Relaxed surfaces of CaNaAs4GeSn3 (Pm)

Miller indices refer to the conventional cell with roughly a = 7.0 Å, b = 4.0 Å, c = 9.1 Å, beta = 104.8°. A slab's termination, or an adsorbate's site, needn't be the most stable one. Unless it was free, the lattice is the bulk crystal's, which may come from another functional.

A (001) slab (8 As, 2 Ca, 2 Ge, 2 Na and 6 Sn atoms), relaxed in r2SCAN+rVV10 with the first 8 atoms held:
20
Lattice="4.0128 0 0 0 6.9296 0 0 0 30.4624" pbc="T T F"
As 0 2.277 12.689
As 2.006 5.803 12.661
Sn 0 4.605 14.036
Sn 2.006 1.159 14.11
Ge 0 0.051 16.41
Sn 2.006 3.477 16.353
As 2.006 5.88 17.65
As 0 2.265 17.693
Sn 2.006 5.759 7.437
Ge 0 2.349 7.663
As 2.006 1.203 8.852
As 0 4.588 8.878
Ca 0 0.004 10.685
Na 2.006 3.469 10.767
Na 2.006 1.174 19.693
Ca 0 4.671 19.671
As 0 0.026 21.512
As 2.006 3.504 21.463
Sn 0 2.352 22.926
Sn 2.006 5.799 22.925

A (11-1) slab (16 As, 4 Ca, 4 Ge, 4 Na and 12 Sn atoms), relaxed in r2SCAN+rVV10 with the first 16 atoms held:
40
Lattice="8.0076 0 0 -3.9846 9.1446 0 0 0 27.9099" pbc="T T F"
As -0.051 7.879 11.618
As 4.083 7.856 11.702
Na 1.985 0.94 12.268
Ca 6.013 0.855 12.305
As -0.041 3.042 12.899
As 4.016 3.023 12.936
Sn 1.974 4.642 13.684
Sn -2.013 4.715 13.675
Sn -0.008 7.18 14.226
Ge 4.03 7.241 14.23
As -2.062 8.764 14.976
As 2.072 8.741 15.06
Na -0.026 1.825 15.626
Ca 4.002 1.74 15.663
As 2.005 3.908 16.294
As 5.956 3.926 16.257
Sn 4.046 5.179 7.834
Ge 0 5.332 8.034
As 1.986 6.91 8.267
As -1.944 6.875 8.529
Na 0.007 9.133 8.707
Ca 4.031 9.016 9.004
As 1.962 1.99 9.406
As 6.022 1.954 9.514
Sn 0.008 3.53 10.233
Sn 3.967 3.444 10.262
Sn 2.008 6.277 10.876
Ge -1.984 6.369 10.999
Sn -0.04 5.518 17.05
Sn 3.99 5.606 17.03
Sn -2.041 8.261 17.611
Ge 2.037 8.412 17.611
As -0.085 0.606 18.448
As 4.041 0.593 18.395
Ca 1.971 2.708 18.955
Na 5.983 2.754 19.097
As 0.034 4.871 19.663
As 3.933 4.877 19.654
Sn 1.992 6.733 20
Sn -2.03 6.555 20.156

A (11-2) slab (16 As, 4 Ca, 4 Ge, 4 Na and 12 Sn atoms), relaxed in r2SCAN+rVV10 with the first 20 atoms held:
40
Lattice="8.0076 0 0 2.0121 10.5765 0 0 0 24.0408" pbc="T T F"
Ge 4.03 8.549 10.413
Sn 8 8.491 10.428
As 4.016 4.139 10.525
As 7.967 4.145 10.484
Ca 6.013 1.883 10.615
Na 1.985 1.952 10.553
As 5.945 10.23 10.637
Sn 1.974 5.911 10.72
Sn 5.995 5.978 10.688
As 2.072 10.235 10.724
Sn 5.989 10.396 13.332
Ge 2.019 10.454 13.317
As 2.005 6.044 13.428
As 5.956 6.05 13.387
As 1.922 1.559 13.54
Ca 4.002 3.788 13.518
Na 7.982 3.857 13.456
As 6.057 1.564 13.627
Sn 7.97 7.816 13.624
Sn 3.984 7.883 13.592
Na 6.012 10.55 7.367
As 1.98 2.069 7.507
As 6.022 2.079 7.599
As 7.953 8.257 7.725
Ca 2.022 10.531 7.75
Sn 3.976 3.763 7.804
Sn 8.031 3.788 7.791
Sn 2.01 6.513 7.835
As 4.067 8.286 7.88
Ge 6.002 6.661 7.969
Sn 1.982 9.821 16.125
Sn 1.951 1.942 16.218
Ge 6.011 2.006 16.176
Sn 5.959 9.789 16.249
As 3.941 8.01 16.329
Ca 1.956 5.705 16.362
As 8.011 8.034 16.357
As 4.052 3.566 16.469
As 7.909 3.584 16.508
Na 5.981 5.803 16.588

A (100) slab (8 As, 2 Ca, 2 Ge, 2 Na and 6 Sn atoms), relaxed in r2SCAN+rVV10 with the first 8 atoms held:
20
Lattice="4.0128 0 0 0 9.1323 0 0 0 27.9264" pbc="T T F"
As 0 7.832 11.629
Na 2.006 0.806 12.304
As 0 2.983 12.867
Sn 2.006 4.584 13.706
Sn 0 7.109 14.22
As 2.006 8.739 15.037
Ca 0 1.767 15.663
As 2.006 3.928 16.357
Sn 0 5.06 7.97
As 2.006 6.899 8.265
Ca 0 9.035 9.031
As 2.006 2.069 9.515
Ge 0 3.381 10.354
Sn 2.006 6.193 10.902
Ge 0 5.413 17.016
Sn 2.006 8.289 17.696
As 0 0.685 18.428
Na 2.006 2.659 19.291
As 0 4.878 19.432
Sn 2.006 6.543 20.093

A (201) slab (16 As, 4 Ca, 4 Ge, 4 Na and 12 Sn atoms), relaxed in r2SCAN+rVV10 with the first 20 atoms held:
40
Lattice="4.0128 0 0 0 21.0909 0 0 0 24.1169" pbc="T T F"
As 0 12.735 10.445
Sn 0 17.076 10.415
As 2.006 2.308 10.548
Sn 2.006 6.48 10.472
Ca 0 0.038 10.577
As 0 8.28 10.635
Na 2.006 10.491 10.604
Sn 2.006 14.519 10.732
As 2.006 18.882 10.671
Ge 0 3.947 10.796
Sn 0 8.418 13.321
As 0 4.077 13.351
Sn 2.006 18.913 13.377
Na 2.006 1.833 13.509
Ca 0 12.471 13.483
As 2.006 14.741 13.454
As 0 20.713 13.54
Sn 2.006 5.861 13.637
As 2.006 10.224 13.577
Ge 0 16.38 13.701
Na 2.006 19.11 7.393
As 0 0.207 7.6
As 2.006 10.829 7.606
As 2.006 6.375 7.717
As 0 16.889 7.695
Sn 2.006 1.882 7.848
Ca 0 8.696 7.753
Sn 2.006 15.122 7.818
Sn 0 4.571 7.945
Ge 0 12.36 7.927
Ge 0 7.816 16.1
Sn 0 0.037 16.241
As 0 16.509 16.231
Sn 2.006 18.271 16.228
Ca 0 3.862 16.303
As 2.006 6.205 16.33
Sn 2.006 10.506 16.283
As 0 12.189 16.489
As 2.006 1.765 16.552
Na 2.006 14.303 16.741

A (102) slab (16 As, 4 Ca, 4 Ge, 4 Na and 12 Sn atoms), relaxed in r2SCAN+rVV10 with the first 20 atoms held:
40
Lattice="4.0128 0 0 0 18.4036 0 0 0 30.1831" pbc="T T F"
As 0 13.396 11.975
Sn 2.006 6.61 12.435
Ca 0 0.033 12.498
Sn 2.006 11.733 12.684
As 0 4.903 13.028
As 2.006 16.501 13.645
Na 2.006 3.002 14.23
Ge 0 9.656 14.169
Sn 0 14.79 14.275
As 2.006 8.095 14.727
As 0 1.069 15.304
Ca 0 6.11 15.828
Sn 2.006 12.687 15.765
Sn 2.006 17.81 16.014
As 0 10.98 16.358
As 2.006 4.175 16.975
Ge 0 15.733 17.499
Sn 0 2.463 17.605
Na 2.006 9.08 17.56
As 2.006 14.172 18.057
Ge 0 15.645 7.84
As 2.006 14.153 8.121
Sn 2.006 0.606 9.033
Ca 0 12.346 9.283
As 0 17.299 9.762
As 2.006 10.325 10.271
Ge 0 3.515 10.845
Na 2.006 15.365 10.826
Sn 0 8.887 11.336
As 2.006 1.963 11.45
As 0 7.179 18.58
Sn 2.006 0.159 18.867
Ca 0 12.208 19.251
Sn 2.006 5.51 19.382
As 0 17.019 19.679
As 2.006 10.244 20.258
Sn 0 8.504 20.96
Na 2.006 15.397 21.172
As 0 13.461 21.968
Sn 2.006 11.854 22.417

A (101) slab (12 As, 3 Ca, 3 Ge, 3 Na and 9 Sn atoms), relaxed in r2SCAN+rVV10 with the first 10 atoms held:
30
Lattice="4.0128 0 0 0 12.7681 0 0 0 28.5277" pbc="T T F"
Sn 2.006 6.403 12.309
As 0 4.601 12.436
Na 2.006 2.452 13.101
As 0 0.306 13.634
Sn 2.006 11.284 13.885
Ge 0 8.891 14.778
As 2.006 7.239 14.909
Ca 0 5.035 15.454
As 2.006 2.868 16.057
Sn 0 1.052 16.218
Sn 2.006 1.249 7.574
As 0 12.333 7.69
Na 2.006 10.19 8.015
As 0 8.055 8.756
Sn 2.006 6.387 9.306
Ge 0 3.907 10.013
As 2.006 2.286 10.12
Ca 0 0.05 10.599
As 2.006 10.673 11.223
Sn 0 8.854 11.364
Sn 2.006 11.366 17.03
As 0 9.578 17.199
Na 2.006 7.488 18.025
As 0 5.366 18.483
Sn 2.006 3.594 18.685
Ge 0 1.072 19.045
As 2.006 12.36 19.612
Ca 0 10.107 20.138
As 2.006 8.21 20.879
Sn 0 6.453 21.11

A (301) slab (24 As, 6 Ca, 6 Ge, 6 Na and 18 Sn atoms), relaxed in r2SCAN+rVV10 with the first 23 atoms held:
60
Lattice="4.0128 0 0 0 29.8902 0 0 0 27.3969" pbc="T T F"
Sn 2.006 15.359 11.61
Ge 0 12.806 11.687
As 0 17.134 11.947
Na 2.006 19.338 12.131
As 0 21.587 12.192
Sn 0 25.91 12.584
Sn 2.006 23.334 12.65
As 2.006 27.682 13.014
Ca 0 0.038 13.139
As 2.006 2.3 13.331
Ge 0 3.907 13.737
Sn 2.006 6.459 13.66
As 0 8.235 13.997
Na 2.006 10.439 14.182
As 0 12.687 14.242
Sn 0 17.011 14.634
Sn 2.006 14.435 14.7
As 2.006 18.783 15.064
Ca 0 21.029 15.189
As 2.006 23.291 15.381
Sn 2.006 27.45 15.71
Ge 0 24.898 15.787
As 0 29.226 16.047
Sn 2.006 3.251 7.744
As 0 5.033 7.81
Na 2.006 7.239 7.816
As 0 9.465 8.09
Sn 2.006 11.081 8.568
Sn 0 13.734 8.915
As 2.006 15.546 8.855
Ca 0 17.848 9.122
As 2.006 19.977 9.183
Ge 0 21.469 9.65
Na 2.006 28.254 9.745
Sn 2.006 24.223 9.806
As 0 25.993 9.859
As 0 0.486 10.221
Sn 0 4.889 10.503
Sn 2.006 2.144 10.627
As 2.006 6.68 10.958
Ca 0 8.92 11.022
As 2.006 11.252 11.302
Na 2.006 1.526 16.322
As 0 3.779 16.251
Sn 2.006 5.535 16.663
Sn 0 8.378 16.712
Ca 0 12.151 17.147
As 2.006 10.047 17.267
Ge 0 16.132 17.341
As 2.006 14.505 17.411
Sn 2.006 18.801 17.785
As 0 20.457 18.152
As 0 24.778 18.319
Sn 2.006 26.534 18.486
Na 2.006 22.538 18.623
Sn 0 29.358 18.772
Ca 0 3.275 19.138
As 2.006 1.119 19.328
Ge 0 7.131 19.326
As 2.006 5.525 19.417

A (103) slab (20 As, 5 Ca, 5 Ge, 5 Na and 15 Sn atoms), relaxed in r2SCAN+rVV10 with the first 30 atoms held:
50
Lattice="4.0128 0 0 0 24.7062 0 0 0 30.6302" pbc="T T F"
Sn 0 14.892 11.883
As 0 4.927 11.98
Ca 0 0.03 12.111
As 0 19.671 12.272
Ge 0 9.79 12.471
As 2.006 8.319 13.234
Sn 2.006 18.119 13.199
Na 2.006 3.206 13.427
As 2.006 22.973 13.509
Sn 2.006 13.009 13.643
Sn 0 21.362 14.364
As 0 11.398 14.46
Ca 0 6.5 14.592
As 0 1.435 14.753
Ge 0 16.261 14.951
As 2.006 14.789 15.714
Sn 2.006 24.59 15.679
Na 2.006 9.676 15.908
As 2.006 4.737 15.989
Sn 2.006 19.48 16.123
Sn 0 3.127 16.844
As 0 17.868 16.941
Ca 0 12.971 17.072
As 0 7.905 17.233
Ge 0 22.731 17.431
Sn 2.006 6.354 18.16
As 2.006 21.26 18.194
Na 2.006 16.147 18.388
As 2.006 11.208 18.469
Sn 2.006 1.244 18.604
Ge 0 21.356 7.882
As 2.006 19.912 8.312
Sn 2.006 0.138 8.595
As 0 23.245 9.543
Ca 0 18.278 9.731
Ge 0 3.256 10.055
As 2.006 1.783 10.811
Na 2.006 21.462 10.869
As 2.006 16.418 10.951
Sn 2.006 6.545 11.104
Sn 0 9.605 19.383
As 0 24.367 19.394
Ca 0 19.472 19.618
As 0 14.425 19.655
Sn 2.006 12.863 20.634
As 2.006 17.676 20.91
Na 2.006 22.964 21.076
Sn 0 16.044 21.834
As 0 21.127 22.138
Sn 2.006 19.601 22.779

A (110) slab (32 As, 8 Ca, 8 Ge, 8 Na and 24 Sn atoms), relaxed in r2SCAN+rVV10 with the first 28 atoms held:
80
Lattice="8.0076 0 0 -3.9473 17.8329 0 0 0 28.7979" pbc="T T F"
As 1.97 1.768 12.33
As -0.004 10.684 12.33
As 6.027 1.737 12.357
As 4.053 10.653 12.357
As 1.96 6.731 12.965
As 6.094 6.679 13.035
As -0.014 15.648 12.965
As 4.12 15.595 13.035
Sn -0.002 3.026 13.679
Sn 3.985 2.955 13.659
Sn -1.976 11.943 13.679
Sn 2.011 11.871 13.659
Ca 4.04 8.437 14.4
Na 0.011 8.53 14.398
Na -1.962 17.447 14.398
Ca 2.066 17.354 14.4
Sn 2.003 5.102 15.118
Ge 6.041 5.157 15.145
Sn 0.03 14.019 15.118
Ge 4.067 14.073 15.145
As -0.041 1.323 15.774
As 4.016 1.292 15.801
As -2.014 10.239 15.774
As 2.042 10.208 15.801
As -0.051 6.286 16.409
As -2.025 15.203 16.409
As 4.083 6.234 16.478
As 2.109 15.15 16.478
Na 5.931 0.397 7.565
Ca 0.12 9.18 7.845
Sn 5.977 5.615 8.408
Sn 4.124 14.506 8.427
Ge 2.014 5.681 8.625
As -0.014 2.048 8.735
As 3.959 2.153 8.652
As -1.937 10.837 8.723
As 2.069 10.917 8.684
Ge 0.022 14.553 8.662
As 3.952 7.073 9.492
As 2.03 15.925 9.478
As 0.035 6.912 9.683
As -1.889 15.807 9.737
Sn 5.963 3.093 10.027
Sn 1.982 3.17 9.999
Sn 4.059 11.984 9.982
Sn 0.07 12.055 9.974
Na 3.968 0.036 10.774
Ca -3.896 17.76 10.821
Ca 5.993 8.809 10.911
Na 2.038 8.92 10.908
Sn 4.036 5.504 11.665
Sn 2.046 14.42 11.701
Ge 0.022 5.548 11.844
Ge -1.95 14.474 11.853
Sn 1.976 2.524 17.105
Sn 5.994 2.615 17.119
Sn -0.003 11.423 17.111
Sn 4.03 11.515 17.094
Ca 1.986 8.087 17.948
Ca 0.115 17.044 17.901
Na 4.02 17.069 17.928
Na 6.039 8.07 18.028
Ge 4.031 4.967 18.641
Sn -0.013 4.85 18.658
Sn -2.015 13.762 18.668
Ge 2.045 13.89 18.712
As 5.972 1.019 19.323
As 0.052 9.885 19.314
As 3.976 9.918 19.319
As 2.059 0.991 19.371
As 2.11 5.847 19.903
As 0.104 14.877 19.923
As 5.908 5.72 20.015
As 3.92 14.86 19.972
Sn 2 11.499 20.312
Sn 4.066 2.621 20.37
Sn -1.975 11.304 20.395
Sn -0.036 2.387 20.461
Ca -2.007 16.389 20.921
Na 4.044 7.585 21.158

A (31-2) slab (24 As, 6 Ca, 6 Ge, 6 Na and 18 Sn atoms), relaxed in r2SCAN+rVV10 with the first 24 atoms held:
60
Lattice="10.7662 0 0 3.287 11.7049 0 0 0 28.184" pbc="T T F"
As 3.321 0.75 11.756
Na 10.063 3.696 12.137
Ca 6.26 9.491 12.181
As 9.665 0.733 12.521
As 5.955 6.515 12.658
Ge 6.161 3.931 12.889
Sn 13.123 9.766 12.869
Sn 5.497 0.787 13.364
Sn 12.455 6.607 13.364
As 8.847 9.808 13.65
As 1.825 3.921 13.708
Ca 1.478 0.958 14.132
Na 8.568 6.867 14.088
As 8.17 3.904 14.472
As 4.46 9.686 14.609
Sn 8.34 1.232 14.82
Ge 4.665 7.102 14.841
Sn 4.002 3.959 15.315
Sn 10.959 9.779 15.315
As 4.065 1.274 15.601
As 11.096 7.093 15.659
Na 7.072 10.039 16.039
Ca 10.748 4.129 16.084
As 6.674 7.076 16.424
Sn 9.891 8.597 7.714
As 9.483 5.943 7.826
Ca 9.267 3.12 8.605
As 8.719 0.25 8.792
Sn 11.567 5.829 9.425
Ge 12.088 9.603 9.46
Sn 5.127 0.364 9.684
As 1.161 3.26 9.657
As 8.119 9.335 9.707
Na 0.782 0.385 9.95
Ca 7.87 6.356 10.245
As 3.596 9.213 10.503
As 7.257 3.442 10.677
Ge 7.679 0.997 10.913
Sn 3.683 6.599 11.143
Sn 3.124 3.417 11.391
Sn 10.186 9.25 11.422
As 10.373 6.619 11.733
As 10.42 1.08 16.518
Sn 6.859 4.407 16.726
Ge 3.253 10.239 16.85
Sn 6.314 1.237 17.032
Sn 2.377 6.812 17.48
As 2.573 4.216 17.552
As 9.657 10.313 17.685
Ca 9.302 7.36 18.029
Na 2.335 1.403 18.261
As 5.127 10.175 18.433
As 8.89 4.418 18.477
Ge 9.704 2.191 18.6
Sn 5.06 7.486 18.593
Sn 12.016 9.898 18.846
As 11.741 7.451 19.643
Na 11.696 4.592 20.015
As 10.946 1.764 20.486
Sn 3.515 10.782 20.538

A (21-1) slab (16 As, 4 Ca, 4 Ge, 4 Na and 12 Sn atoms), relaxed in r2SCAN+rVV10 with the first 16 atoms held:
40
Lattice="9.975 0 0 4.813 9.448 0 0 0 25.235" pbc="T T F"
Na 3.268 5.996 10.662
As 6.003 7.172 10.889
Sn 8.326 8.513 11.21
Ge 6.613 0.003 11.448
As 8.77 1.415 11.798
Ca 1.581 2.59 11.997
As 4.366 3.715 12.243
Sn 6.666 5.127 12.507
Sn 9.785 6.07 12.728
As 12.057 7.506 12.985
Na 4.882 8.583 13.271
As 2.805 0.31 13.499
Sn 5.127 1.651 13.819
Ge 8.227 2.589 14.057
As 10.384 4.001 14.407
Ca 3.195 5.176 14.606
As 8.934 2.19 7.698
Sn 6.525 1.087 7.781
Na 11.655 3.313 7.887
As 4.279 4.681 8.222
Sn 6.649 5.578 8.801
Ge 9.766 7.05 9.289
As 11.934 8.311 9.25
Ca 9.905 0.007 9.361
As 2.672 1.058 9.629
Sn 4.815 2.617 9.763
Sn 8.296 3.357 9.952
As 10.485 4.92 10.374
As 5.996 6.235 14.891
Sn 8.159 7.809 15.322
Sn 11.521 8.655 15.37
As 8.839 0.777 15.624
Sn 6.882 4.004 16.149
Na 1.636 1.793 16.162
As 4.453 2.857 16.178
Ge 9.863 5.654 16.28
As 12.051 6.553 16.947
Ca 4.727 7.953 16.958
Sn 4.981 0.562 17.536
As 7.404 8.846 17.601

A (110) slab (16 As, 4 Ca, 4 Ge, 4 Na and 12 Sn atoms), relaxed in r2SCAN+rVV10 with the first 16 atoms held:
40
Lattice="8.0076 0 0 -1.9736 8.9164 0 0 0 28.0765" pbc="T T F"
Sn 4.014 5.547 11.674
Ge 0.044 5.602 11.701
As 1.97 1.768 12.33
As 6.027 1.737 12.357
As 1.96 6.731 12.965
As 6.094 6.679 13.035
Sn -0.002 3.026 13.679
Sn 3.985 2.955 13.659
Ca 4.04 8.437 14.4
Na 0.011 8.53 14.398
Sn 2.003 5.102 15.118
Ge 6.041 5.157 15.145
As -0.041 1.323 15.774
As 4.016 1.292 15.801
As -0.051 6.286 16.409
As 4.083 6.234 16.478
Na 5.977 0.397 7.682
Ca 2.084 0.378 7.887
Sn 6.054 5.638 8.28
Ge 1.99 5.712 8.463
As 4.012 2.19 8.661
As 0.026 1.988 8.762
As 3.978 6.996 9.411
As 0.064 6.97 9.575
Sn 6.031 3.209 10.049
Sn 2.004 3.294 10.03
Na 4.028 0.034 10.902
Ca 6.007 8.807 10.945
Sn 6.043 2.478 17.135
Sn 2.023 2.535 17.209
Ca 2.084 8.072 18.014
Ge 3.434 4.872 18.45
Na 6.184 7.823 18.418
Sn -0.27 4.67 18.556
As 6.18 0.851 19.258
As 2.283 1.066 19.408
As 5.343 4.9 19.934
As 1.772 5.784 19.909
Sn 0.15 2.325 20.422
Sn 4.414 2.275 20.741

A (21-1) slab (16 As, 4 Ca, 4 Ge, 4 Na and 12 Sn atoms), relaxed in r2SCAN+rVV10 with the first 16 atoms held:
40
Lattice="9.975 0 0 4.813 9.448 0 0 0 25.2186" pbc="T T F"
Ca 9.941 0.003 10.668
As 2.752 1.129 10.915
Sn 5.051 2.541 11.178
Sn 8.17 3.484 11.4
As 10.442 4.919 11.657
Na 3.268 5.996 11.942
As 6.003 7.172 12.17
Sn 8.326 8.513 12.49
Ge 6.613 0.003 12.728
As 8.77 1.415 13.079
Ca 1.581 2.59 13.277
As 4.366 3.715 13.524
Sn 6.666 5.127 13.787
Sn 9.785 6.07 14.009
As 12.057 7.506 14.266
Na 4.882 8.583 14.551
As 10.429 5.779 7.948
Ge 8.273 4.64 8.044
As 5.779 8.055 8.226
Ca 13.172 6.71 8.302
Sn 8.216 8.917 8.813
Sn 6.449 1.071 8.996
As 8.817 2.356 9.019
Na 11.631 3.34 9.136
As 4.351 4.452 9.507
Sn 6.458 5.991 9.766
Ge 9.922 6.854 10.086
As 11.959 8.353 10.477
As 2.729 0.288 14.83
Sn 4.902 1.774 15.303
Ge 8.43 2.585 15.39
As 10.443 4.036 15.629
Ca 3.253 5.121 15.922
As 6.017 6.259 16.176
Sn 8.36 7.576 16.154
Sn 11.449 9.086 16.354
As 8.961 0.685 16.827
Na 1.622 1.815 17.346
Sn 6.755 3.93 17.389
As 4.295 2.935 17.564

A (113) slab (20 As, 5 Ca, 5 Ge, 5 Na and 15 Sn atoms), relaxed in r2SCAN+rVV10 with the first 20 atoms held:
50
Lattice="8.0076 0 0 -3.9485 14.5549 0 0 0 25.5114" pbc="T T F"
Sn -0.001 5.675 11.23
Sn 4.02 5.712 11.295
As 4.119 11.5 11.324
As -0.015 11.586 11.312
Ca -3.932 14.527 11.424
Na 3.996 0.039 11.489
As 0.03 2.984 11.558
As 3.981 3.025 11.561
Sn 0.028 8.91 11.672
Ge 4.066 8.93 11.73
Sn 5.996 2.917 13.34
Sn 2.009 2.953 13.404
As 2.108 8.742 13.434
As -2.026 8.828 13.422
Ca 2.065 11.769 13.534
Na -1.963 11.836 13.598
As 6.027 0.225 13.668
As 1.97 0.266 13.671
Ge 2.055 6.171 13.839
Sn 6.025 6.152 13.782
Ge 4.035 0.725 8.623
As 2.188 14.317 8.989
As -1.982 14.279 9.181
Na 5.995 2.841 9.314
Sn 2.543 8.356 9.268
Sn 5.578 8.357 9.278
Ca 2.067 2.784 9.429
As 2.014 5.762 9.427
As 5.994 5.773 9.432
Sn 2.011 11.673 9.529
Ge -1.917 11.751 9.636
Sn 0.011 0.048 15.504
Sn 3.951 0.15 15.462
As 0.14 6.05 15.471
Ca 0.056 9.072 15.503
As 3.949 6.138 15.55
As 0.02 12.032 15.717
Ge -0.012 3.524 15.894
Na 4.071 9.051 15.872
As 3.957 11.898 15.886
Sn 4.124 3.449 15.981
As 1.901 3.396 17.548
Ca 6.134 6.194 17.49
As 6.221 3.292 17.621
Sn -1.907 11.724 17.62
Sn 1.889 0.795 17.726
Sn 1.837 11.791 17.708
Na 1.979 6.363 17.837
As -1.274 9.078 18.092
As 1.155 9.168 18.244

A (012) slab (32 As, 8 Ca, 8 Ge, 8 Na and 24 Sn atoms), relaxed in r2SCAN+rVV10 with the first 28 atoms held:
80
Lattice="12.1577 0 0 2.5998 13.6131 0 0 0 26.9059" pbc="T T F"
As 11.217 2.607 11.404
As 12.517 9.414 11.404
Sn 5.469 1.323 11.918
Sn 6.769 8.129 11.918
Sn 8.69 1.856 11.989
Sn 9.99 8.662 11.989
As 2.92 0.59 12.48
As 4.22 7.396 12.48
Ca 13.43 6.792 12.664
Ca 14.73 13.599 12.664
As 10.482 6.121 12.861
As 11.782 12.928 12.861
Sn 4.844 4.949 13.453
Ge 8.05 5.465 13.513
Sn 6.144 11.756 13.453
Ge 9.35 12.272 13.513
As 2.277 4.302 13.984
As 3.577 11.109 13.984
Na 11.528 3.657 14.212
Na 12.828 10.463 14.212
As 8.568 3.113 14.375
As 9.868 9.92 14.375
Sn 2.82 1.828 14.889
Sn 4.12 8.635 14.889
Sn 6.041 2.362 14.961
Sn 7.341 9.168 14.961
As 0.271 1.095 15.451
As 1.571 7.902 15.451
Ge 12.986 4.43 7.711
As 9.025 10.064 7.79
As 7.747 3.514 8.027
Na 6.152 9.403 8.044
Na 4.76 2.618 8.117
Sn 10.069 4.923 8.098
As 3.013 8.821 8.268
As 1.686 2.158 8.356
Ge 3.574 11.077 8.428
Sn 9.307 7.747 8.9
Sn 11.431 1.304 8.977
Sn 12.585 8.247 8.968
Sn 8.218 1.126 9.153
As 5.672 0.15 9.442
As 6.828 6.915 9.543
Ca 5.304 13.282 9.645
Ca 3.948 6.401 9.744
As 13.171 5.721 9.932
As 14.348 12.398 9.986
Sn 8.826 11.202 10.16
Sn 7.411 4.489 10.534
Ge 11.897 11.755 10.61
Ge 10.884 4.933 10.7
As 4.861 3.792 10.964
As 6.257 10.647 10.979
Na 1.988 3.154 11.142
Na 3.301 9.893 11.255
Ca 10.76 7.354 15.505
Ca 9.532 0.399 15.724
As 7.838 6.58 15.762
As 9.156 13.387 15.793
Sn 2.247 5.445 16.423
Sn 3.517 12.199 16.498
Ge 5.421 5.968 16.553
Ge 6.762 12.764 16.589
As 11.756 5.09 17.05
As 12.946 11.416 17.076
Na 8.946 4.099 17.22
Na 10.134 10.892 17.155
As 5.939 3.642 17.355
As 7.238 10.392 17.416
Sn 3.499 2.521 17.711
Sn 4.775 9.26 17.773
Sn 12.201 2.435 17.946
Sn 13.495 8.836 17.962
Ca 6.766 1.117 18.401
As 9.677 1.522 18.435
As 11.199 7.099 18.412
Ca 8.134 7.774 18.381
As 4.032 0.207 18.829
As 5.389 6.95 18.822
Sn 13.658 12.983 19.144
